Relaxed structures from a DFT study of the etch step (*Si)(*SiH)SiF2 + HF(g) → (*Si)SiF3 + *SiH2 (HF breaking the Si-Si chain bond; once the site has reacted with 1 HF) on Si(110), with one H on each top Si atom

They can include metastable forms, forms that only their symmetry keeps from distorting, and reference structures, such as a clean host or a free molecule. Many lattices were held, and may come from another functional. Learned potentials proposed many of the starting structures, and made any amorphous part.

A slab (3 F, 25 H and 60 Si atoms), relaxed in r2SCAN+rVV10 with the first 24 atoms held:
88
Lattice="11.531 0 0 0 10.8715 0 0 0 25" pbc="T T F"
H 0 0.874 6
H 3.844 0.874 6
H 7.687 0.874 6
H 1.922 3.203 6
H 5.766 3.203 6
H 9.609 3.203 6
H 0 6.309 6
H 3.844 6.309 6
H 7.687 6.309 6
H 1.922 8.639 6
H 5.766 8.639 6
H 9.609 8.639 6
Si 0 0 7.214
Si 3.844 0 7.214
Si 7.687 0 7.214
Si 1.922 4.077 7.214
Si 5.766 4.077 7.214
Si 9.609 4.077 7.214
Si 0 5.436 7.214
Si 3.844 5.436 7.214
Si 7.687 5.436 7.214
Si 1.922 9.513 7.214
Si 5.766 9.513 7.214
Si 9.609 9.513 7.214
Si 3.851 1.365 9.123
Si 7.684 1.362 9.133
Si 11.515 1.373 9.114
Si 1.922 2.708 9.12
Si 9.599 2.725 9.126
Si 0.004 6.791 9.122
Si 3.851 6.792 9.12
Si 7.686 6.786 9.135
Si 9.611 8.144 9.12
Si 1.925 8.153 9.123
Si 5.771 8.153 9.125
Si 5.764 2.73 9.154
Si 3.857 0.014 11.041
Si 11.508 0.027 11.029
Si 1.927 4.06 11.036
Si 0.007 5.412 11.024
Si 3.836 5.431 11.035
Si 5.78 9.525 11.033
Si 9.611 9.499 11.033
Si 1.903 9.577 10.991
Si 7.706 10.87 11.05
Si 5.766 4.063 11.117
Si 9.608 4.061 11.06
Si 7.684 5.416 11.055
Si 3.751 6.929 12.833
Si 0.012 6.794 12.909
Si 9.603 8.1 12.924
Si 5.743 8.16 12.936
Si 1.852 8.251 12.893
Si 3.863 1.339 12.987
Si 7.729 1.293 13.014
Si 0.012 1.358 12.971
Si 1.947 2.708 12.963
Si 5.81 2.659 13.043
Si 9.621 2.712 12.994
Si 7.65 6.773 12.967
H 5.029 5.008 14.385
Si 3.713 5.643 14.739
Si 1.967 4.11 14.845
Si 0.066 5.467 14.831
Si 9.655 9.419 14.837
Si 9.7 4.119 14.883
Si 7.759 5.436 14.907
Si 1.917 9.524 14.862
Si 5.762 9.469 14.873
Si 7.735 10.725 14.896
Si 3.856 10.835 14.889
Si 11.519 10.842 14.867
Si 6.186 3.692 15.153
F 7.156 2.654 15.928
H 0.072 6.343 16.041
H 3.919 6.397 16
H 9.704 8.539 16.045
H 1.905 8.59 16.028
H 3.861 0.842 16.096
H 11.468 0.833 16.086
H 2.02 3.313 16.102
H 9.752 3.286 16.118
H 7.821 6.362 16.091
H 5.73 8.564 16.061
H 7.82 0.554 16.199
F 4.998 3.655 16.241
H 6.575 6.366 17.271
F 5.871 6.348 17.877

A slab (3 F, 25 H and 60 Si atoms), relaxed in r2SCAN+rVV10 with the first 24 atoms held:
88
Lattice="11.531 0 0 0 10.8715 0 0 0 25" pbc="T T F"
H 0 0.874 6
H 3.844 0.874 6
H 7.687 0.874 6
H 1.922 3.203 6
H 5.766 3.203 6
H 9.609 3.203 6
H 0 6.309 6
H 3.844 6.309 6
H 7.687 6.309 6
H 1.922 8.639 6
H 5.766 8.639 6
H 9.609 8.639 6
Si 0 0 7.214
Si 3.844 0 7.214
Si 7.687 0 7.214
Si 1.922 4.077 7.214
Si 5.766 4.077 7.214
Si 9.609 4.077 7.214
Si 0 5.436 7.214
Si 3.844 5.436 7.214
Si 7.687 5.436 7.214
Si 1.922 9.513 7.214
Si 5.766 9.513 7.214
Si 9.609 9.513 7.214
Si 3.852 1.365 9.124
Si 7.685 1.362 9.133
Si 11.515 1.374 9.114
Si 1.922 2.708 9.119
Si 9.599 2.725 9.125
Si 0.004 6.79 9.122
Si 3.851 6.792 9.121
Si 7.686 6.785 9.136
Si 9.611 8.143 9.119
Si 1.924 8.153 9.123
Si 5.771 8.153 9.125
Si 5.765 2.73 9.154
Si 3.857 0.013 11.041
Si 11.508 0.03 11.03
Si 1.927 4.059 11.036
Si 0.007 5.411 11.025
Si 3.836 5.429 11.035
Si 5.781 9.525 11.033
Si 9.613 9.498 11.032
Si 1.902 9.577 10.991
Si 7.708 10.869 11.049
Si 5.767 4.062 11.118
Si 9.608 4.061 11.059
Si 7.685 5.416 11.057
Si 3.752 6.933 12.831
Si 0.012 6.792 12.911
Si 9.604 8.1 12.921
Si 5.749 8.155 12.932
Si 1.85 8.253 12.894
Si 3.859 1.338 12.988
Si 7.733 1.291 13.014
Si 0.008 1.359 12.975
Si 1.944 2.709 12.964
Si 5.81 2.651 13.041
Si 9.619 2.719 12.997
Si 7.655 6.766 12.973
H 5.004 4.966 14.334
Si 3.71 5.632 14.726
Si 1.955 4.109 14.848
Si 0.055 5.468 14.838
Si 9.661 9.413 14.838
Si 9.685 4.128 14.887
Si 7.752 5.461 14.936
Si 1.917 9.525 14.865
Si 5.762 9.465 14.867
Si 7.738 10.713 14.889
Si 3.859 10.834 14.889
Si 11.518 10.845 14.874
Si 6.173 3.727 15.129
F 7.126 2.647 15.923
H 0.068 6.35 16.044
H 3.97 6.365 15.991
H 9.707 8.532 16.043
H 1.909 8.586 16.027
H 3.872 0.842 16.097
H 11.463 0.835 16.093
H 2.029 3.307 16.102
H 9.753 3.282 16.112
H 7.753 6.357 16.13
H 5.732 8.561 16.056
H 7.82 0.527 16.199
F 5.019 3.705 16.259
H 7.912 2.382 17.45
F 8.407 2.214 18.22

A slab (3 F, 25 H and 60 Si atoms), relaxed in r2SCAN+rVV10 with the first 24 atoms held:
88
Lattice="11.531 0 0 0 10.8715 0 0 0 25" pbc="T T F"
H 0 0.874 6
H 3.844 0.874 6
H 7.687 0.874 6
H 1.922 3.203 6
H 5.766 3.203 6
H 9.609 3.203 6
H 0 6.309 6
H 3.844 6.309 6
H 7.687 6.309 6
H 1.922 8.639 6
H 5.766 8.639 6
H 9.609 8.639 6
Si 0 0 7.214
Si 3.844 0 7.214
Si 7.687 0 7.214
Si 1.922 4.077 7.214
Si 5.766 4.077 7.214
Si 9.609 4.077 7.214
Si 0 5.436 7.214
Si 3.844 5.436 7.214
Si 7.687 5.436 7.214
Si 1.922 9.513 7.214
Si 5.766 9.513 7.214
Si 9.609 9.513 7.214
Si 3.852 1.365 9.122
Si 7.685 1.362 9.133
Si 11.514 1.375 9.114
Si 1.922 2.708 9.119
Si 9.598 2.726 9.128
Si 0.003 6.79 9.12
Si 3.851 6.792 9.122
Si 7.685 6.785 9.135
Si 9.611 8.142 9.119
Si 1.923 8.153 9.122
Si 5.772 8.154 9.126
Si 5.765 2.73 9.154
Si 3.858 0.012 11.039
Si 11.506 0.032 11.031
Si 1.928 4.059 11.035
Si 0.006 5.409 11.019
Si 3.837 5.43 11.037
Si 5.783 9.526 11.034
Si 9.612 9.498 11.032
Si 1.901 9.58 10.989
Si 7.71 0 11.052
Si 5.766 4.06 11.119
Si 9.607 4.06 11.065
Si 7.683 5.414 11.055
Si 3.752 6.931 12.834
Si 0.015 6.789 12.903
Si 9.6 8.086 12.915
Si 5.749 8.155 12.933
Si 1.85 8.251 12.888
Si 3.861 1.336 12.984
Si 7.735 1.297 13.016
Si 0.006 1.366 12.974
Si 1.947 2.707 12.962
Si 5.809 2.653 13.045
Si 9.619 2.732 13.016
Si 7.647 6.757 12.973
H 5.012 4.969 14.342
Si 3.719 5.627 14.728
Si 1.962 4.106 14.844
Si 0.068 5.47 14.83
Si 9.658 9.427 14.812
Si 9.684 4.148 14.914
Si 7.735 5.459 14.939
Si 1.92 9.521 14.86
Si 5.762 9.466 14.869
Si 7.733 10.725 14.897
Si 3.858 10.835 14.886
Si 11.525 10.845 14.869
Si 6.197 3.691 15.149
F 7.15 2.632 15.916
H 0.125 6.373 16.017
H 3.961 6.365 15.994
H 1.906 8.586 16.025
H 9.709 8.551 16.033
H 3.862 0.841 16.095
H 11.46 0.825 16.094
H 2.021 3.304 16.098
H 9.754 3.301 16.137
H 7.7 6.377 16.114
H 5.734 8.565 16.059
H 7.831 0.542 16.206
F 5.017 3.685 16.252
H 9.737 7.235 17.224
F 9.745 6.546 17.846

A slab (3 F, 25 H and 60 Si atoms), relaxed in r2SCAN+rVV10 with the first 24 atoms held:
88
Lattice="11.531 0 0 0 10.8715 0 0 0 25" pbc="T T F"
H 0 0.874 6
H 3.844 0.874 6
H 7.687 0.874 6
H 1.922 3.203 6
H 5.766 3.203 6
H 9.609 3.203 6
H 0 6.309 6
H 3.844 6.309 6
H 7.687 6.309 6
H 1.922 8.639 6
H 5.766 8.639 6
H 9.609 8.639 6
Si 0 0 7.214
Si 3.844 0 7.214
Si 7.687 0 7.214
Si 1.922 4.077 7.214
Si 5.766 4.077 7.214
Si 9.609 4.077 7.214
Si 0 5.436 7.214
Si 3.844 5.436 7.214
Si 7.687 5.436 7.214
Si 1.922 9.513 7.214
Si 5.766 9.513 7.214
Si 9.609 9.513 7.214
Si 3.852 1.365 9.124
Si 7.685 1.362 9.134
Si 11.515 1.374 9.114
Si 1.923 2.708 9.12
Si 9.599 2.725 9.126
Si 0.003 6.79 9.122
Si 3.851 6.791 9.122
Si 7.686 6.786 9.134
Si 9.611 8.143 9.119
Si 1.924 8.153 9.123
Si 5.771 8.154 9.126
Si 5.765 2.73 9.155
Si 3.857 0.015 11.043
Si 11.508 0.03 11.029
Si 1.928 4.059 11.037
Si 0.008 5.41 11.024
Si 3.838 5.429 11.037
Si 5.781 9.526 11.033
Si 9.612 9.499 11.031
Si 1.902 9.578 10.991
Si 5.767 4.06 11.12
Si 9.608 4.06 11.06
Si 7.684 5.414 11.051
Si 7.708 10.87 11.051
Si 3.751 6.93 12.835
Si 0.011 6.792 12.909
Si 9.602 8.097 12.919
Si 5.746 8.156 12.932
Si 1.85 8.251 12.891
Si 3.863 1.341 12.989
Si 7.73 1.292 13.016
Si 0.01 1.36 12.973
Si 1.946 2.709 12.965
Si 5.812 2.658 13.05
Si 9.619 2.717 12.999
Si 7.651 6.766 12.963
H 5.016 4.974 14.356
Si 3.718 5.63 14.731
Si 1.959 4.111 14.848
Si 0.058 5.467 14.835
Si 9.659 9.414 14.832
Si 9.688 4.125 14.892
Si 7.746 5.443 14.912
Si 1.918 9.523 14.86
Si 5.765 9.468 14.866
Si 7.74 10.721 14.896
Si 3.859 10.834 14.887
Si 11.52 10.841 14.867
Si 6.194 3.684 15.167
F 7.151 2.623 15.918
H 0.069 6.35 16.041
H 3.955 6.372 15.997
H 9.708 8.533 16.039
H 1.908 8.587 16.024
H 3.866 0.838 16.097
H 11.465 0.829 16.088
H 2.019 3.307 16.102
H 9.744 3.286 16.122
H 7.774 6.395 16.075
H 5.733 8.563 16.055
H 7.826 0.537 16.205
F 4.999 3.661 16.247
H 7.415 5.574 17.661
F 7.181 4.822 18.149

A slab (3 F, 25 H and 60 Si atoms), relaxed in r2SCAN+rVV10 with the first 24 atoms held:
88
Lattice="11.531 0 0 0 10.8715 0 0 0 25" pbc="T T F"
H 0 0.874 6
H 3.844 0.874 6
H 7.687 0.874 6
H 1.922 3.203 6
H 5.766 3.203 6
H 9.609 3.203 6
H 0 6.309 6
H 3.844 6.309 6
H 7.687 6.309 6
H 1.922 8.639 6
H 5.766 8.639 6
H 9.609 8.639 6
Si 0 0 7.214
Si 3.844 0 7.214
Si 7.687 0 7.214
Si 1.922 4.077 7.214
Si 5.766 4.077 7.214
Si 9.609 4.077 7.214
Si 0 5.436 7.214
Si 3.844 5.436 7.214
Si 7.687 5.436 7.214
Si 1.922 9.513 7.214
Si 5.766 9.513 7.214
Si 9.609 9.513 7.214
Si 3.852 1.365 9.123
Si 7.685 1.362 9.133
Si 11.515 1.374 9.114
Si 1.922 2.709 9.12
Si 9.599 2.725 9.125
Si 0.003 6.79 9.121
Si 3.851 6.791 9.121
Si 7.685 6.786 9.136
Si 9.611 8.143 9.119
Si 1.924 8.153 9.123
Si 5.77 8.153 9.125
Si 5.765 2.73 9.155
Si 3.857 0.014 11.041
Si 11.508 0.03 11.03
Si 1.926 4.059 11.037
Si 0.007 5.412 11.024
Si 3.836 5.428 11.036
Si 5.78 9.525 11.032
Si 9.613 9.499 11.031
Si 1.902 9.578 10.991
Si 7.708 10.869 11.048
Si 5.768 4.062 11.12
Si 9.607 4.061 11.058
Si 7.685 5.417 11.057
Si 3.751 6.933 12.831
Si 0.012 6.795 12.908
Si 9.603 8.101 12.921
Si 5.749 8.154 12.931
Si 1.851 8.254 12.894
Si 3.858 1.338 12.989
Si 7.733 1.29 13.013
Si 0.008 1.359 12.975
Si 5.811 2.65 13.042
Si 1.943 2.71 12.965
Si 9.619 2.719 12.996
Si 7.655 6.766 12.973
H 5 4.957 14.329
Si 3.711 5.63 14.725
Si 1.953 4.111 14.848
Si 0.056 5.473 14.834
Si 9.661 9.414 14.84
Si 9.688 4.13 14.883
Si 7.753 5.46 14.934
Si 1.915 9.527 14.865
Si 5.761 9.464 14.865
Si 7.736 10.713 14.889
Si 3.858 10.834 14.889
Si 11.517 10.847 14.876
Si 6.177 3.724 15.131
F 7.131 2.648 15.929
H 0.067 6.353 16.04
H 3.978 6.359 15.991
H 9.705 8.529 16.042
H 1.91 8.587 16.026
H 3.872 0.841 16.097
H 11.462 0.837 16.094
H 2.02 3.31 16.103
H 9.761 3.283 16.108
H 7.754 6.357 16.127
H 5.732 8.561 16.055
H 7.814 0.527 16.199
F 5.021 3.699 16.26
H 7.958 2.383 17.447
F 8.487 2.242 18.2

A slab (3 F, 25 H and 60 Si atoms), relaxed in r2SCAN+rVV10 with the first 24 atoms held:
88
Lattice="11.531 0 0 0 10.8715 0 0 0 25" pbc="T T F"
H 0 0.874 6
H 3.844 0.874 6
H 7.687 0.874 6
H 1.922 3.203 6
H 5.766 3.203 6
H 9.609 3.203 6
H 0 6.309 6
H 3.844 6.309 6
H 7.687 6.309 6
H 1.922 8.639 6
H 5.766 8.639 6
H 9.609 8.639 6
Si 0 0 7.214
Si 3.844 0 7.214
Si 7.687 0 7.214
Si 1.922 4.077 7.214
Si 5.766 4.077 7.214
Si 9.609 4.077 7.214
Si 0 5.436 7.214
Si 3.844 5.436 7.214
Si 7.687 5.436 7.214
Si 1.922 9.513 7.214
Si 5.766 9.513 7.214
Si 9.609 9.513 7.214
Si 0.009 1.389 9.101
Si 3.854 1.367 9.127
Si 7.675 1.368 9.126
Si 1.939 2.721 9.119
Si 9.6 2.713 9.114
Si 0.001 6.789 9.116
Si 3.854 6.776 9.144
Si 7.672 6.784 9.124
Si 1.926 8.141 9.117
Si 9.606 8.145 9.113
Si 5.761 8.153 9.126
Si 5.765 2.741 9.195
Si 3.833 0.003 11.035
Si 7.679 0.008 11.035
Si 0.012 0.053 11.01
Si 9.595 4.059 11.029
Si 0.005 5.385 10.997
Si 7.685 5.428 11.046
Si 1.905 9.537 11
Si 5.756 9.528 11.032
Si 9.633 9.577 10.968
Si 1.938 4.051 11.052
Si 3.848 5.42 11.083
Si 5.765 4.057 11.212
Si 7.762 6.925 12.836
Si 9.695 8.191 12.818
Si 0.004 6.772 12.858
Si 3.834 6.845 12.94
Si 1.892 8.151 12.874
Si 5.778 8.176 12.939
Si 3.8 1.27 13.016
Si 7.713 1.282 13.015
Si 11.525 1.385 12.954
Si 1.933 2.725 12.999
Si 9.585 2.715 12.957
Si 5.746 2.586 13.167
H 6.499 4.885 14.368
Si 7.75 5.6 14.711
Si 9.558 4.135 14.821
Si 11.467 5.469 14.79
Si 1.842 9.442 14.809
Si 9.7 9.408 14.781
Si 11.526 10.858 14.827
Si 1.851 4.152 14.873
Si 5.79 9.468 14.895
Si 3.783 10.704 14.889
Si 7.795 10.712 14.881
Si 3.522 5.798 15.006
Si 5.635 2.85 15.556
H 4.831 5.393 15.563
H 3.008 6.831 15.943
H 7.555 6.356 15.976
H 11.471 6.359 15.99
H 9.751 8.488 15.957
H 1.722 8.591 16.026
H 3.614 0.647 16.12
H 8.064 0.642 16.104
H 11.514 0.817 16.069
H 1.73 3.339 16.113
H 9.528 3.322 16.072
H 5.783 8.528 16.057
F 5.917 1.406 16.159
F 4.193 3.123 16.161
F 6.627 3.724 16.438

A slab (3 F, 25 H and 60 Si atoms), relaxed in r2SCAN+rVV10 with the first 24 atoms held:
88
Lattice="11.531 0 0 0 10.8715 0 0 0 25" pbc="T T F"
H 0 0.874 6
H 3.844 0.874 6
H 7.687 0.874 6
H 1.922 3.203 6
H 5.766 3.203 6
H 9.609 3.203 6
H 0 6.309 6
H 3.844 6.309 6
H 7.687 6.309 6
H 1.922 8.639 6
H 5.766 8.639 6
H 9.609 8.639 6
Si 0 0 7.214
Si 3.844 0 7.214
Si 7.687 0 7.214
Si 1.922 4.077 7.214
Si 5.766 4.077 7.214
Si 9.609 4.077 7.214
Si 0 5.436 7.214
Si 3.844 5.436 7.214
Si 7.687 5.436 7.214
Si 1.922 9.513 7.214
Si 5.766 9.513 7.214
Si 9.609 9.513 7.214
Si 0 1.384 9.103
Si 3.855 1.363 9.133
Si 7.676 1.363 9.133
Si 1.933 2.713 9.118
Si 9.598 2.713 9.118
Si 0 6.79 9.12
Si 3.852 6.785 9.128
Si 7.679 6.785 9.128
Si 1.925 8.146 9.117
Si 9.606 8.146 9.116
Si 5.766 8.156 9.128
Si 5.766 2.738 9.176
Si 0.001 0.044 11.012
Si 1.929 4.046 11.048
Si 9.603 4.046 11.048
Si 0 5.39 11.008
Si 3.844 5.409 11.039
Si 7.688 5.408 11.038
Si 5.766 9.53 11.036
Si 1.909 9.56 10.988
Si 9.623 9.56 10.987
Si 3.846 0.018 11.062
Si 7.686 0.019 11.061
Si 5.766 4.048 11.174
Si 0.001 6.782 12.873
Si 3.793 6.874 12.855
Si 7.741 6.874 12.854
Si 5.767 8.149 12.929
Si 1.869 8.184 12.857
Si 9.663 8.184 12.857
Si 3.841 1.31 13.04
Si 7.691 1.309 13.041
Si 0 1.352 12.968
Si 1.931 2.699 12.985
Si 9.6 2.699 12.985
Si 5.766 2.669 13.149
H 4.811 4.785 14.582
H 6.719 4.788 14.577
Si 0 5.482 14.812
Si 3.596 5.634 14.799
Si 7.935 5.635 14.798
Si 1.878 9.43 14.819
Si 9.654 9.43 14.819
Si 1.86 4.108 14.862
Si 9.67 4.108 14.862
Si 5.766 9.431 14.877
Si 3.81 10.72 14.9
Si 7.722 10.719 14.901
Si 0 10.823 14.854
Si 5.768 3.468 15.472
F 4.485 2.657 15.991
F 7.051 2.655 15.987
H 0 6.363 16.018
H 3.766 6.427 16.041
H 7.763 6.429 16.039
H 1.826 8.503 15.99
H 9.707 8.503 15.99
H 0 0.804 16.08
H 1.864 3.327 16.129
H 9.668 3.326 16.128
H 5.765 8.508 16.052
H 3.719 0.556 16.2
H 7.812 0.551 16.203
F 5.771 4.601 16.625

A slab (3 F, 25 H and 60 Si atoms), relaxed in r2SCAN+rVV10 with the first 24 atoms held:
88
Lattice="11.531 0 0 0 10.8715 0 0 0 25" pbc="T T F"
H 0 0.874 6
H 3.844 0.874 6
H 7.687 0.874 6
H 1.922 3.203 6
H 5.766 3.203 6
H 9.609 3.203 6
H 0 6.31 6
H 3.844 6.31 6
H 7.687 6.31 6
H 1.922 8.639 6
H 5.766 8.639 6
H 9.609 8.639 6
Si 0 0 7.214
Si 3.844 0 7.214
Si 7.687 0 7.214
Si 1.922 4.077 7.214
Si 5.766 4.077 7.214
Si 9.609 4.077 7.214
Si 0 5.436 7.214
Si 3.844 5.436 7.214
Si 7.687 5.436 7.214
Si 1.922 9.513 7.214
Si 5.766 9.513 7.214
Si 9.609 9.513 7.214
Si 3.856 1.369 9.125
Si 7.677 1.366 9.128
Si 11.521 1.389 9.101
Si 1.93 2.713 9.114
Si 9.591 2.721 9.119
Si 0 6.788 9.116
Si 3.859 6.785 9.124
Si 7.677 6.776 9.144
Si 1.925 8.144 9.113
Si 9.605 8.141 9.118
Si 5.771 8.153 9.126
Si 5.766 2.74 9.195
Si 3.853 0.007 11.035
Si 7.7 0.003 11.036
Si 11.519 0.054 11.011
Si 1.935 4.059 11.03
Si 3.845 5.429 11.046
Si 11.526 5.385 10.997
Si 5.777 9.528 11.031
Si 9.627 9.536 11.002
Si 1.898 9.577 10.968
Si 9.594 4.05 11.052
Si 7.683 5.418 11.083
Si 5.764 4.057 11.211
Si 3.769 6.926 12.836
Si 1.835 8.191 12.816
Si 7.696 6.842 12.941
Si 11.526 6.771 12.859
Si 9.639 8.149 12.876
Si 5.754 8.176 12.938
Si 3.818 1.28 13.014
Si 7.732 1.271 13.017
Si 0.006 1.386 12.954
Si 1.947 2.715 12.958
Si 9.599 2.725 13
Si 5.783 2.586 13.164
H 5.038 4.894 14.375
Si 3.784 5.604 14.713
Si 1.978 4.135 14.822
Si 0.068 5.468 14.79
Si 1.831 9.407 14.779
Si 9.689 9.443 14.81
Si 0.006 10.857 14.826
Si 9.683 4.152 14.874
Si 5.744 9.466 14.896
Si 3.737 10.709 14.88
Si 7.749 10.704 14.89
Si 8.015 5.801 15.01
Si 5.895 2.85 15.55
H 6.711 5.402 15.581
H 8.538 6.84 15.937
H 0.063 6.359 15.99
H 3.971 6.362 15.977
H 1.777 8.485 15.954
H 9.812 8.598 16.03
H 3.466 0.638 16.103
H 7.916 0.644 16.124
H 0.018 0.815 16.068
F 7.34 3.121 16.146
H 2.008 3.324 16.073
H 9.805 3.337 16.113
H 5.752 8.525 16.057
F 5.612 1.406 16.154
F 4.909 3.726 16.438
